Relaxed point defects in Al2TeC (I-42d)

Each is one defect in a periodic cell, named by the atoms that it adds and removes. Nearby atoms may have rearranged, and its site needn't be the most stable one. Unless it was free, the lattice is the bulk crystal's, which may come from another functional.

Te in place of one C atom (Al24C11Te13, charge +2), loosely relaxed in r2SCAN:
48
Lattice="2.7269 -8.1807 -5.0203 2.7269 8.1807 -5.0203 8.1807 -2.7269 5.0203" pbc="T T T"
Te 5.379 -2.752 -7.577
Al 7.125 -1.031 -6.692
Al 3.734 1.084 -6.639
Al 4.083 -4.734 -6.265
C 5.445 -5.446 -5.026
Te 8.104 -2.717 -4.988
Te 5.437 -0.003 -5.015
Te 2.703 2.782 -4.961
C 5.463 5.417 -5.009
Al 4.737 -6.863 -3.853
Al 10.067 -1.315 -3.911
Al 11.612 -4.039 -3.8
Al 6.154 -4.143 -3.725
Al 4.728 4.116 -3.727
Al 4.361 -1.708 -3.384
Al 6.525 1.666 -3.349
C 5.623 -8.182 -2.694
C 10.724 -2.701 -2.659
Te 2.758 -5.436 -2.599
Te 8.194 -5.443 -2.542
C 10.922 2.706 -2.495
C 5.436 -2.905 -2.36
Te 2.681 0.038 -2.411
Te 8.24 -0.049 -2.401
C 5.459 2.895 -2.36
Al 9.558 -8.914 -1.28
Al 6.872 -7.446 -1.344
Al 9.497 -3.442 -1.284
Al 1.358 -2.033 -1.22
Al 6.796 -2.048 -1.2
Al 4.119 2.038 -1.205
Al 9.56 2.029 -1.219
Al 4.078 -3.626 -1.123
Al 6.84 3.594 -1.132
C 8.183 -8.167 -0.06
Te 10.836 -5.472 -0.055
Te 5.523 0.023 -0.068
Te 5.545 -5.506 0.03
C 8.19 -2.739 0.02
C 8.191 2.748 0.015
Te 10.888 5.445 -0.009
Al 3.617 -1.385 1.119
Al 8.877 -6.808 1.218
Al 7.487 -4.089 1.292
Al 8.898 -1.363 1.253
Al 7.47 1.376 1.252
Te 5.491 -2.728 2.514
C 8.195 0.01 2.501

Te in place of one Al atom (Al23C12Te13, charge +3), relaxed in r2SCAN:
48
Lattice="2.7269 -8.1807 -5.0203 2.7269 8.1807 -5.0203 8.1807 -2.7269 5.0203" pbc="T T T"
Te 5.491 -2.719 -7.567
C 8.209 -0.079 -7.486
Te 5.11 2.76 -7.205
Al 4.074 -4.638 -6.362
Al 6.803 -0.822 -6.192
Al 4.057 0.488 -6.222
C 5.51 -5.372 -5.106
Te 2.882 2.793 -5.134
Te 2.724 -2.781 -4.969
Te 8.229 -2.735 -5.027
C 5.459 -0.063 -4.973
Te 8.153 2.718 -5.019
Al 6.205 1.337 -3.759
Al 4.786 4.118 -3.768
Te 4.587 -6.723 -3.695
Al 11.586 -4.142 -3.723
Al 6.264 -4.03 -3.746
Al 4.7 -1.39 -3.719
Al 10.193 -1.363 -3.733
Te 8.178 -5.489 -2.543
C 10.866 -2.787 -2.487
C 5.454 -2.742 -2.496
Te 2.715 0.047 -2.533
Te 8.212 0.001 -2.504
C 5.493 2.738 -2.541
Al 9.536 -8.808 -1.319
Al 1.405 -1.985 -1.294
Al 6.831 -1.981 -1.272
Al 4.149 1.966 -1.328
Al 9.537 2.017 -1.281
Al 6.835 3.463 -1.277
Al 6.836 -7.395 -1.203
Al 9.501 -3.526 -1.248
Al 4.141 -3.429 -1.209
C 8.186 -8.183 -0.002
C 2.749 -2.692 -0.012
C 8.168 -2.74 -0.025
Te 5.461 0.024 -0.037
C 8.189 2.734 -0.024
Al 8.833 -6.771 1.241
Al 7.419 -4.07 1.239
Al 3.545 -1.366 1.21
Al 8.876 -1.418 1.238
Al 7.444 1.362 1.191
C 8.216 0.016 2.432
C 8.169 -5.399 2.512
Te 5.489 -2.703 2.54
Te 8.075 -2.722 4.904

Te in place of one Al atom (Al23C12Te13, charge +1), loosely relaxed in r2SCAN:
48
Lattice="2.7269 -8.1807 -5.0203 2.7269 8.1807 -5.0203 8.1807 -2.7269 5.0203" pbc="T T T"
Te 5.474 -2.72 -7.553
C 8.279 -0.185 -7.472
Te 5.155 2.849 -7.393
Al 4.068 -4.687 -6.395
Al 6.802 -0.814 -6.227
Al 4.05 0.7 -6.229
C 5.547 -5.362 -5.224
Te 2.745 -8.13 -4.988
Te 8.224 -2.728 -5.023
C 5.453 -0.021 -5.025
C 10.915 -0.006 -4.984
Te 2.701 2.721 -4.963
Al 6.241 -4.05 -3.786
Al 4.689 -1.379 -3.784
Al 6.232 1.343 -3.797
Al 4.742 4.082 -3.789
Al 11.622 -4.092 -3.738
Al 10.186 -1.352 -3.717
Te 4.873 -6.563 -3.502
C 5.514 2.725 -2.568
Te 8.175 -5.495 -2.52
C 5.434 -2.741 -2.541
C 10.887 -2.745 -2.487
Te 2.704 -0.019 -2.539
Te 8.192 -0.006 -2.494
C 10.864 2.787 -2.491
Te 8.214 5.453 -2.468
Al 4.137 1.947 -1.401
Al 4.074 -3.473 -1.289
Al 1.368 -1.983 -1.256
Al 6.802 -2.003 -1.28
Al 6.839 3.455 -1.277
Al 9.547 -8.874 -1.233
Al 6.86 -7.47 -1.194
Al 9.522 -3.48 -1.246
Al 9.545 2.001 -1.235
Te 5.439 -5.477 -0.055
Te 10.883 -5.493 -0.023
C 2.733 -2.736 -0.02
C 8.152 -2.741 -0.022
Te 5.442 0.001 -0.048
C 8.182 2.736 0.005
Al 3.538 -1.43 1.213
Al 8.872 -1.377 1.239
Al 7.421 1.361 1.227
Al 8.827 -6.759 1.268
Al 7.409 -4.067 1.254
C 8.136 -0.005 2.475

Te in place of one Al atom (Al23C12Te13, charge +2, atomic moments summing to 0.6 μB), relaxed in r2SCAN:
48
Lattice="2.7269 -8.1807 -5.0203 2.7269 8.1807 -5.0203 8.1807 -2.7269 5.0203" pbc="T T T"
Te 5.488 -2.719 -7.554
C 8.259 -0.162 -7.476
Te 5.136 2.844 -7.312
Al 4.067 -4.663 -6.374
Al 6.8 -0.821 -6.206
Al 4.045 0.633 -6.216
C 5.529 -5.377 -5.159
Te 8.233 -2.728 -5.028
C 5.455 -0.032 -5.006
C 10.909 0.002 -4.998
Te 2.739 2.734 -5.003
Al 6.256 -4.035 -3.778
Al 4.695 -1.378 -3.759
Al 6.223 1.344 -3.784
Al 4.752 4.085 -3.784
Al 11.6 -4.122 -3.714
Al 10.189 -1.349 -3.718
Te 4.697 -6.712 -3.642
C 5.505 2.728 -2.554
Te 8.167 -5.483 -2.524
C 10.882 -2.757 -2.484
C 5.45 -2.737 -2.528
Te 2.715 0.007 -2.536
Te 8.199 0.007 -2.501
Al 4.145 1.95 -1.365
Al 9.533 -8.825 -1.272
Al 4.113 -3.454 -1.264
Al 1.401 -1.994 -1.281
Al 6.821 -1.991 -1.281
Al 6.84 3.457 -1.277
Al 6.846 -7.433 -1.201
Al 9.514 -3.494 -1.247
Al 9.549 2.001 -1.246
Te 5.439 -5.467 -0.043
Te 10.89 -5.493 0.005
C 2.745 -2.728 -0.016
C 8.162 -2.735 -0.022
Te 5.451 0.005 -0.047
C 8.188 2.737 -0.004
Al 7.421 -4.064 1.247
Al 3.557 -1.422 1.216
Al 8.884 -1.378 1.23
Al 7.428 1.365 1.216
Al 8.827 -6.758 1.256
C 8.153 -5.392 2.529
C 8.167 0.008 2.462
Te 5.506 -2.72 2.559
Te 8.142 -2.694 4.969

Al in place of one C atom (Al25C11Te12, charge -1), relaxed in r2SCAN:
48
Lattice="2.7269 -8.1807 -5.0203 2.7269 8.1807 -5.0203 8.1807 -2.7269 5.0203" pbc="T T T"
Te 5.377 -2.71 -7.565
Al 7.06 -0.791 -6.623
Al 3.771 0.869 -6.558
Al 4.069 -4.674 -6.26
Te 8.089 -2.69 -5.059
C 5.432 -5.42 -5.021
Al 5.424 0 -5.038
C 5.467 5.405 -5.006
Te 8.263 2.647 -4.915
Al 10.023 -1.322 -3.899
Al 4.733 -6.829 -3.837
Al 11.593 -4.06 -3.801
Al 6.19 -4.113 -3.737
Al 4.672 4.125 -3.709
Al 4.622 -1.635 -3.442
Al 6.272 1.588 -3.434
C 5.668 -8.163 -2.74
C 10.684 -2.717 -2.71
Te 2.729 -5.471 -2.56
Te 8.201 -5.444 -2.548
C 10.923 2.7 -2.483
Te 2.711 0.021 -2.435
Te 8.211 -0.023 -2.449
C 5.475 -2.954 -2.308
C 5.424 2.927 -2.329
Al 9.553 -8.915 -1.268
Al 6.852 -7.422 -1.333
Al 9.544 -3.46 -1.273
Al 6.857 -2.061 -1.214
Al 1.379 -2.023 -1.234
Al 4.088 2.049 -1.21
Al 9.547 1.994 -1.221
Al 4.09 -3.659 -1.125
Al 6.808 3.589 -1.125
C 8.162 -8.179 -0.057
Te 5.546 0.002 -0.086
Te 10.839 -5.452 0.032
C 8.233 -2.739 0.032
Te 10.902 0.064 0.002
C 8.175 2.74 -0.002
Te 10.886 5.44 -0.001
Al 3.614 -1.39 1.122
Al 8.89 -6.826 1.223
Al 7.472 1.365 1.243
Al 7.5 -4.116 1.262
Al 8.957 -1.354 1.259
Te 5.502 -2.728 2.504
C 8.193 0.005 2.508

Al in place of one Te atom (Al25C12Te11, charge +1, atomic moments summing to 0.7 μB), relaxed in r2SCAN:
48
Lattice="2.7269 -8.1807 -5.0203 2.7269 8.1807 -5.0203 8.1807 -2.7269 5.0203" pbc="T T T"
Te 5.458 -2.638 -7.626
Al 4.09 -4.681 -6.288
Al 6.801 -0.716 -6.283
Al 4.081 0.73 -6.275
C 5.491 -5.388 -5.065
Te 8.192 -2.711 -5.066
Te 2.729 -2.717 -5.014
C 5.436 -0.003 -5.012
Te 2.723 2.72 -5.006
Te 8.187 2.728 -4.998
C 5.506 5.406 -5.004
Al 2.752 8.122 -5.016
Al 4.793 -6.765 -3.825
Al 11.534 -4.113 -3.795
Al 6.218 -4.043 -3.787
Al 4.705 -1.36 -3.751
Al 10.155 -1.345 -3.777
Al 6.192 1.353 -3.765
Al 4.725 4.069 -3.764
Te 2.734 -5.519 -2.568
C 5.438 -8.174 -2.543
Te 8.179 -5.442 -2.531
C 5.46 -2.72 -2.515
C 10.904 -2.715 -2.534
Te 8.179 -0.008 -2.508
C 5.454 2.717 -2.521
C 10.917 2.727 -2.482
Te 2.652 -0.002 -2.44
Al 6.796 -7.409 -1.272
Al 4.13 -3.497 -1.267
Al 9.546 -3.465 -1.262
Al 6.824 -1.991 -1.254
Al 4.099 1.997 -1.274
Al 6.808 3.45 -1.271
Al 9.517 -8.842 -1.223
Al 1.396 -2.079 -1.209
Al 9.542 1.972 -1.244
C 8.153 -8.142 0.008
C 8.189 -2.732 -0.006
Te 5.435 -0.011 -0.007
C 8.147 2.685 -0.014
Al 3.474 -1.366 1.245
Al 8.927 -6.804 1.265
Al 7.472 -4.09 1.262
Al 8.913 -1.372 1.257
Al 7.408 1.337 1.262
C 8.183 -0.015 2.532
Te 5.537 -2.74 2.572

Al in place of one Te atom (Al25C12Te11, charge +3), relaxed in r2SCAN:
48
Lattice="2.7269 -8.1807 -5.0203 2.7269 8.1807 -5.0203 8.1807 -2.7269 5.0203" pbc="T T T"
Te 5.424 2.688 -7.581
Te 5.488 -2.677 -7.544
Al 6.811 -0.709 -6.275
Al 4.119 0.732 -6.258
Al 4.102 -4.648 -6.243
Te 8.242 -2.7 -5.071
C 5.489 -5.381 -5.032
Te 2.701 -2.677 -4.97
C 5.458 -0.004 -5
Te 2.78 2.662 -4.943
Al 6.248 -4 -3.793
Al 10.219 -1.373 -3.797
Al 6.184 1.365 -3.766
Al 4.855 -6.63 -3.687
Al 4.704 -1.339 -3.729
Al 4.747 4.098 -3.737
Al 11.632 -4.137 -3.59
C 5.42 -8.133 -2.553
Te 8.16 -0.081 -2.592
Te 8.232 -5.415 -2.546
C 5.47 -2.704 -2.513
C 10.937 -2.689 -2.5
C 5.47 2.724 -2.512
Te 2.656 0.024 -2.397
C 10.818 2.825 -2.351
Al 9.473 -8.676 -1.335
Al 6.804 -7.39 -1.286
Al 4.142 -3.485 -1.281
Al 9.57 -3.432 -1.253
Al 9.528 1.633 -1.266
Al 6.813 3.467 -1.281
Al 1.48 -2.031 -1.203
Al 6.823 -1.993 -1.246
Al 4.114 2.017 -1.238
Al 9.848 4.158 -0.955
C 8.318 2.785 -0.09
C 8.174 -8.121 0.017
Te 5.474 -5.449 0.017
C 2.799 -2.757 0.028
C 8.214 -2.697 -0.012
Te 5.493 0.039 -0.004
Al 7.465 -4.069 1.166
Al 3.41 -1.249 1.162
Al 7.493 1.41 1.243
Al 8.906 -6.753 1.294
Al 8.915 -1.365 1.293
Te 5.528 -2.622 2.467
C 8.221 0.047 2.525

Al in place of one Te atom (Al25C12Te11, charge +5), loosely relaxed in r2SCAN:
48
Lattice="2.7269 -8.1807 -5.0203 2.7269 8.1807 -5.0203 8.1807 -2.7269 5.0203" pbc="T T T"
Te 5.511 -2.502 -7.772
Te 5.426 2.684 -7.591
Al 4.122 -4.558 -6.287
Al 6.802 -0.645 -6.321
Al 4.119 0.709 -6.278
Te 8.243 -2.665 -5.155
C 5.505 -5.289 -5.08
Te 2.695 -2.64 -4.95
C 5.455 -0.008 -5.004
Te 8.23 2.732 -4.959
Te 2.829 2.586 -4.853
Al 6.282 -3.94 -3.833
Al 10.193 -1.357 -3.823
Al 6.188 1.349 -3.768
Al 4.88 -6.547 -3.73
Al 4.724 -1.34 -3.714
Al 4.796 4.072 -3.742
Al 11.359 -4.252 -3.489
C 5.425 -8.061 -2.588
Te 8.269 -5.37 -2.559
Te 8.13 -0.127 -2.609
C 5.499 -2.702 -2.512
C 10.901 -2.671 -2.511
C 5.464 2.697 -2.515
Te 2.558 0.008 -2.252
C 10.802 2.764 -2.268
Al 9.515 -8.475 -1.288
Al 6.795 -7.341 -1.301
Al 4.232 -3.524 -1.263
Al 1.595 -2.221 -1.253
Al 6.768 3.462 -1.291
Al 9.557 -3.382 -1.219
Al 6.841 -2.011 -1.236
Al 9.549 1.437 -1.21
Al 4.105 2.036 -1.24
Al 9.657 3.872 -1.061
C 8.303 2.743 -0.111
C 8.148 -8.073 0.023
C 8.209 -2.689 0.029
Te 5.491 0.01 -0.033
C 2.898 -2.797 0.058
Al 3.369 -1.177 1.11
Al 7.49 -4.069 1.199
Al 7.434 1.349 1.216
Al 8.923 -6.76 1.311
Al 8.898 -1.379 1.35
C 8.241 0.101 2.519
Te 5.675 -2.569 2.617

Al in place of one Te atom (Al25C12Te11, charge -1), relaxed in r2SCAN:
48
Lattice="2.7269 -8.1807 -5.0203 2.7269 8.1807 -5.0203 8.1807 -2.7269 5.0203" pbc="T T T"
Te 5.439 -2.672 -7.583
Te 5.468 2.671 -7.564
Al 4.107 -4.716 -6.289
Al 6.818 -0.728 -6.297
Al 4.086 0.726 -6.29
C 5.507 -5.405 -5.056
Te 2.728 -2.728 -5.019
Te 8.2 -2.717 -5.047
C 5.449 -0.009 -5.025
C 5.487 5.404 -5.004
Al 4.716 -6.867 -3.936
Al 11.637 -4.031 -3.927
Al 6.208 -4.078 -3.776
Al 4.7 -1.361 -3.76
Al 10.199 -1.353 -3.784
Al 6.199 1.353 -3.777
Al 4.717 4.083 -3.759
C 5.447 -8.17 -2.534
Te 8.181 -5.453 -2.509
C 5.449 -2.731 -2.514
C 10.911 -2.733 -2.533
Te 2.687 -0.007 -2.472
Te 8.183 -0.013 -2.508
C 5.457 2.714 -2.532
C 10.922 2.744 -2.479
Al 6.811 -7.435 -1.263
Al 4.086 -3.492 -1.265
Al 9.553 -3.463 -1.264
Al 4.098 1.994 -1.283
Al 6.819 3.453 -1.288
Al 6.812 -1.991 -1.25
Al 9.541 2.012 -1.245
Al 9.61 -8.911 -1.087
Al 1.306 -1.98 -1.085
C 8.152 -8.124 0.018
Te 5.459 -5.45 -0.001
C 8.186 -2.729 -0.003
Te 5.431 -0.01 -0.001
Te 10.901 -0.002 -0.004
C 8.13 2.683 -0.022
Al 10.902 5.449 -0.007
Al 3.442 -1.373 1.246
Al 8.914 -6.803 1.286
Al 7.46 -4.085 1.275
Al 8.913 -1.358 1.264
Al 7.429 1.355 1.265
Te 5.51 -2.716 2.546
C 8.177 -0.005 2.526

Al in place of one Te atom (Al25C12Te11, charge -3), loosely relaxed in r2SCAN:
48
Lattice="2.7269 -8.1807 -5.0203 2.7269 8.1807 -5.0203 8.1807 -2.7269 5.0203" pbc="T T T"
Al 5.447 -0.005 -9.88
Te 5.433 -2.764 -7.597
Al 6.79 -0.741 -6.378
Al 4.131 0.712 -6.387
Al 4.098 -4.808 -6.259
C 5.466 -0.004 -5.067
C 5.499 -5.472 -5.007
Te 2.734 -2.729 -5.035
Te 8.172 -2.715 -5.032
C 10.909 0.022 -4.988
C 5.472 5.422 -5.005
Al 4.689 -6.954 -3.852
Al 11.664 -3.964 -3.857
Al 6.195 -4.113 -3.756
Al 10.183 -1.356 -3.766
Al 4.709 -1.347 -3.802
Al 6.212 1.362 -3.813
Al 4.72 4.079 -3.765
Te 2.737 -5.446 -2.58
C 5.524 -8.21 -2.488
Te 8.198 -5.47 -2.509
C 5.439 -2.716 -2.531
C 10.827 -2.72 -2.487
Te 2.7 -0.003 -2.55
Te 8.191 0.038 -2.518
C 5.469 2.701 -2.536
Al 4.038 -3.451 -1.286
Al 6.797 -1.963 -1.266
Al 4.093 1.985 -1.281
Al 6.814 3.473 -1.272
Al 6.864 -7.482 -1.241
Al 9.508 -3.459 -1.237
Al 9.577 2.098 -1.203
Al 9.685 -8.974 -1.066
Al 1.248 -1.919 -1.075
Te 5.456 -5.437 -0.071
C 8.142 -2.724 0.001
Te 5.437 0.005 0.025
Te 10.925 0.001 -0.044
C 8.133 2.739 0.001
Al 8.912 -1.336 1.226
Al 8.9 -6.798 1.274
Al 7.419 -4.089 1.269
Al 3.456 -1.396 1.268
Al 7.477 1.375 1.253
C 8.179 -5.43 2.498
Te 5.511 -2.704 2.548
C 8.182 -0.006 2.483

Al in place of one Te atom (Al25C12Te11, charge +2, atomic moments summing to 0.4 μB), relaxed in r2SCAN:
48
Lattice="2.7269 -8.1807 -5.0203 2.7269 8.1807 -5.0203 8.1807 -2.7269 5.0203" pbc="T T T"
Al 5.444 0.013 -9.682
Te 5.468 -2.595 -7.66
Te 5.451 2.598 -7.63
Al 4.073 -4.682 -6.283
Al 6.81 -0.714 -6.269
Al 4.069 0.714 -6.259
C 5.496 -5.373 -5.081
Te 8.192 -2.711 -5.076
Te 2.73 -2.72 -5.02
C 5.435 -0.005 -5.008
C 10.886 0.029 -5.006
Te 2.727 2.711 -5.012
Te 8.182 2.725 -4.991
Al 4.886 -6.761 -3.82
Al 11.465 -4.126 -3.785
Al 6.23 -4.033 -3.797
Al 4.711 -1.365 -3.752
Al 10.135 -1.349 -3.771
Al 6.186 1.348 -3.761
Al 4.715 4.061 -3.776
C 5.456 -8.188 -2.536
Te 8.176 -5.448 -2.523
C 5.47 -2.721 -2.522
C 10.89 -2.714 -2.525
Te 8.18 -0.001 -2.509
C 5.452 2.721 -2.529
C 10.919 2.734 -2.473
Te 2.647 0.002 -2.437
Te 8.252 5.442 -2.449
Al 9.431 -8.777 -1.337
Al 6.787 -7.398 -1.262
Al 4.17 -3.505 -1.27
Al 9.535 -3.471 -1.254
Al 1.497 -2.14 -1.337
Al 6.833 -1.99 -1.262
Al 4.105 2.008 -1.282
Al 6.799 3.446 -1.273
Al 9.546 1.96 -1.238
C 2.775 -2.776 -0.002
C 8.185 -2.732 -0.006
Te 5.434 -0.008 -0.028
C 8.142 2.677 -0.023
Al 3.5 -1.372 1.239
Al 7.397 1.333 1.25
Al 8.935 -6.801 1.265
Al 7.47 -4.076 1.265
Al 8.908 -1.378 1.253
C 8.178 -0.016 2.527

Al in place of one Te atom (Al25C12Te11, charge +4, atomic moments summing to 0.4 μB), loosely relaxed in r2SCAN:
48
Lattice="2.7269 -8.1807 -5.0203 2.7269 8.1807 -5.0203 8.1807 -2.7269 5.0203" pbc="T T T"
Te 5.5 -2.626 -7.608
Al 4.113 -4.61 -6.255
Al 6.805 -0.685 -6.291
Al 4.122 0.722 -6.269
Te 8.244 -2.689 -5.098
C 5.498 -5.345 -5.046
C 5.455 -0.002 -5
Te 8.209 2.738 -4.976
Te 2.703 -2.66 -4.946
Te 2.804 2.629 -4.905
Al 6.259 -3.974 -3.808
Al 10.209 -1.367 -3.812
Al 6.182 1.361 -3.765
Al 4.872 -6.596 -3.7
Al 4.714 -1.337 -3.72
Al 4.766 4.088 -3.741
Al 11.524 -4.194 -3.538
C 5.421 -8.107 -2.564
Te 2.697 -5.495 -2.582
Te 8.24 -5.395 -2.566
Te 8.142 -0.102 -2.605
C 5.482 -2.702 -2.51
C 10.924 -2.682 -2.51
C 5.467 2.716 -2.513
Te 2.614 0.024 -2.346
C 10.809 2.801 -2.317
Al 9.482 -8.575 -1.325
Al 6.793 -7.363 -1.288
Al 4.183 -3.504 -1.271
Al 6.793 3.474 -1.289
Al 9.564 -3.414 -1.241
Al 1.538 -2.114 -1.241
Al 6.832 -1.999 -1.243
Al 9.541 1.541 -1.246
Al 4.113 2.028 -1.234
Al 9.744 4.003 -1.012
C 8.321 2.774 -0.104
C 8.159 -8.098 0.017
C 2.837 -2.771 0.039
C 8.213 -2.692 0.004
Te 5.5 0.03 -0.009
Al 3.397 -1.219 1.144
Al 7.472 -4.065 1.177
Al 7.469 1.386 1.233
Al 8.915 -6.753 1.294
Al 8.906 -1.369 1.317
Te 5.593 -2.595 2.525
C 8.231 0.073 2.524

Al in place of one Te atom (Al25C12Te11, charge -2, atomic moments summing to 0.4 μB), relaxed in r2SCAN:
48
Lattice="2.7269 -8.1807 -5.0203 2.7269 8.1807 -5.0203 8.1807 -2.7269 5.0203" pbc="T T T"
Al 5.451 0.01 -10.015
Te 5.439 -2.713 -7.562
Al 4.106 -4.752 -6.279
Al 6.821 -0.737 -6.31
Al 4.099 0.728 -6.307
C 5.5 -5.438 -5.034
Te 2.737 -2.732 -5.03
Te 8.191 -2.72 -5.034
C 5.461 -0.007 -5.035
C 5.466 5.413 -5.018
Al 4.689 -6.917 -3.906
Al 11.677 -3.99 -3.907
Al 6.196 -4.103 -3.76
Al 4.705 -1.354 -3.77
Al 10.219 -1.364 -3.782
Al 6.207 1.359 -3.785
Al 4.712 4.088 -3.765
C 5.474 -8.184 -2.508
Te 2.748 -5.487 -2.55
Te 8.185 -5.452 -2.508
C 5.443 -2.729 -2.516
C 10.888 -2.731 -2.5
Te 2.71 -0.003 -2.495
Te 8.183 -0.009 -2.507
C 5.459 2.716 -2.534
Al 6.834 -7.46 -1.254
Al 4.058 -3.481 -1.274
Al 4.101 1.992 -1.275
Al 6.818 3.47 -1.286
Al 9.54 -3.459 -1.244
Al 6.8 -1.986 -1.246
Al 9.55 2.043 -1.243
Al 9.652 -8.948 -1.104
Al 1.267 -1.942 -1.099
C 8.174 -8.145 0.013
Te 5.453 -5.448 -0.023
C 8.167 -2.727 0.007
Te 5.432 -0.004 0.001
Te 10.905 -0.008 -0.01
C 8.139 2.719 -0.023
Al 3.426 -1.378 1.245
Al 8.913 -6.811 1.272
Al 7.435 -4.084 1.281
Al 8.906 -1.351 1.263
Al 7.452 1.383 1.251
C 8.186 -5.448 2.51
Te 5.483 -2.706 2.539
C 8.18 0.019 2.496
